Relaxed structures: Pnma PtGe(001) on P63/m Si3N4(10-10)

2 cells of PtGe(001) on 2 of Si3N4(10-10), with [100] along [0001]; the film is strained by +2.3% and +0.8% in the plane and −1.7% along its normal. The learned potential PET-MAD placed the film on the substrate, for up to three pairs of terminations. DFT then relaxed up to 6 Å on each side of the interface, with the rest of the substrate held and the rest of the film rigid, and the same atoms of each slab alone.

The interface (16 Ge, 48 N, 16 Pt and 36 Si atoms), relaxed in r2SCAN+rVV10:
116
Lattice="5.8054 0 0 0 7.5971 0 0 0 44.8" pbc="T T F"
N 2.179 3.792 7.149
N 5.082 3.792 7.149
N 2.175 6.566 7.267
N 5.078 6.566 7.267
Si 0.724 7.366 7.328
Si 3.627 7.366 7.328
N 0.725 1.39 7.45
N 3.628 1.39 7.45
Si 2.177 2.332 7.855
Si 5.08 2.332 7.855
Si 2.178 5.009 8.223
Si 5.08 5.009 8.223
N 0.726 5.274 9.178
N 3.629 5.274 9.178
N 2.177 2.349 9.612
N 5.08 2.349 9.612
Si 0.726 2.409 10.554
Si 3.629 2.409 10.554
Si 0.724 5.399 10.914
Si 3.627 5.399 10.914
N 2.175 6.233 11.357
N 5.078 6.233 11.357
N 0.725 1.015 11.573
N 3.628 1.015 11.573
N 0.725 3.803 11.578
N 3.628 3.803 11.578
Si 2.177 0.215 12.065
Si 5.08 0.215 12.065
Si 0.726 3.583 13.301
Si 3.628 3.583 13.301
N 2.177 0 13.78
N 5.08 0 13.78
N 2.177 2.776 13.8
N 5.08 2.776 13.8
N 0.726 5.169 14.001
N 3.628 5.169 14.001
Si 2.177 6.005 14.45
Si 5.08 6.005 14.45
Si 2.177 1.377 14.823
Si 5.08 1.377 14.823
N 0.726 1.406 15.772
N 3.628 1.406 15.772
N 2.177 6.191 16.174
N 5.08 6.191 16.174
Si 0.726 6.22 17.122
Si 3.628 6.22 17.122
Si 0.726 1.592 17.495
Si 3.628 1.592 17.495
N 2.177 2.428 17.944
N 5.08 2.428 17.944
N 0.726 4.821 18.145
N 3.628 4.821 18.145
N 0.726 0 18.166
N 3.628 0 18.166
Si 2.177 4.014 18.645
Si 5.08 4.014 18.645
Si 0.726 7.382 19.88
Si 3.628 7.382 19.88
N 2.175 3.828 20.357
N 5.078 3.816 20.357
N 2.176 6.583 20.411
N 5.079 6.581 20.41
N 0.73 1.39 20.518
N 3.623 1.39 20.515
Si 2.177 2.223 20.971
Si 5.078 2.206 20.974
Si 2.172 5.181 21.449
Si 5.077 5.172 21.442
N 0.716 5.186 22.414
N 3.628 5.184 22.41
N 5.076 2.326 22.678
N 2.181 2.415 22.685
Si 0.735 2.283 23.601
Si 3.619 2.283 23.614
Si 0.716 5.164 24.173
Si 3.625 5.166 24.164
N 0.754 0.726 24.35
N 3.604 0.734 24.382
N 2.17 5.947 24.677
N 5.069 6.001 24.724
N 0.656 3.545 24.767
N 3.701 3.549 24.783
Si 5.091 0.128 25.037
Si 2.17 0.049 25.115
Ge 5.091 3.147 26.029
Pt 5.16 0.952 27.237
Pt 2.29 0.284 27.515
Ge 4.184 6.279 27.489
Pt 2.338 4.373 27.782
Pt 5.222 4.208 28.162
Ge 1.248 2.286 28.585
Ge 1.071 6.178 28.756
Ge 3.485 0.408 29.8
Ge 3.394 4.108 29.953
Pt 5.212 2.221 30.338
Pt 5.111 6.03 30.477
Pt 2.291 2.23 31.163
Pt 2.249 6.064 31.155
Ge 0.465 0.359 31.701
Ge 0.489 4.115 31.712
Ge 4.084 2.227 32.84
Ge 4.084 6.026 32.84
Pt 2.278 0.347 33.45
Pt 2.278 4.146 33.45
Pt 5.173 0.331 34.109
Pt 5.173 4.129 34.109
Ge 1.134 2.24 34.689
Ge 1.134 6.038 34.689
Ge 3.42 0.334 35.911
Ge 3.42 4.132 35.911
Pt 5.155 2.232 36.46
Pt 5.155 6.03 36.46
Pt 2.181 2.233 36.943
Pt 2.181 6.032 36.943
Ge 0.529 0.333 37.645
Ge 0.529 4.131 37.645

The strained slab of Pnma PtGe(001) alone (16 Ge and 16 Pt atoms), relaxed in r2SCAN+rVV10:
32
Lattice="5.8054 0 0 0 7.5971 0 0 0 24" pbc="T T F"
Ge 3.522 2.161 6.479
Ge 4.055 5.96 6.494
Pt 2.293 4.351 7.448
Pt 2.292 7.569 7.448
Pt 5.085 0.592 7.7
Pt 5.085 3.728 7.702
Ge 0.545 5.959 8.063
Ge 1.21 2.161 8.329
Ge 3.443 0.243 9.613
Ge 3.443 4.08 9.613
Pt 5.143 2.158 10.185
Pt 5.16 5.956 10.233
Pt 2.261 2.165 10.805
Pt 2.289 5.964 10.862
Ge 0.484 0.269 11.425
Ge 0.484 4.05 11.425
Ge 4.055 2.153 12.564
Ge 4.055 5.951 12.564
Pt 2.249 0.272 13.174
Pt 2.249 4.071 13.174
Pt 5.144 0.256 13.834
Pt 5.144 4.055 13.834
Ge 1.105 2.165 14.414
Ge 1.105 5.964 14.414
Ge 3.391 0.259 15.635
Ge 3.391 4.058 15.635
Pt 5.126 2.157 16.184
Pt 5.126 5.956 16.184
Pt 2.152 2.159 16.667
Pt 2.152 5.957 16.667
Ge 0.5 0.258 17.369
Ge 0.5 4.056 17.369
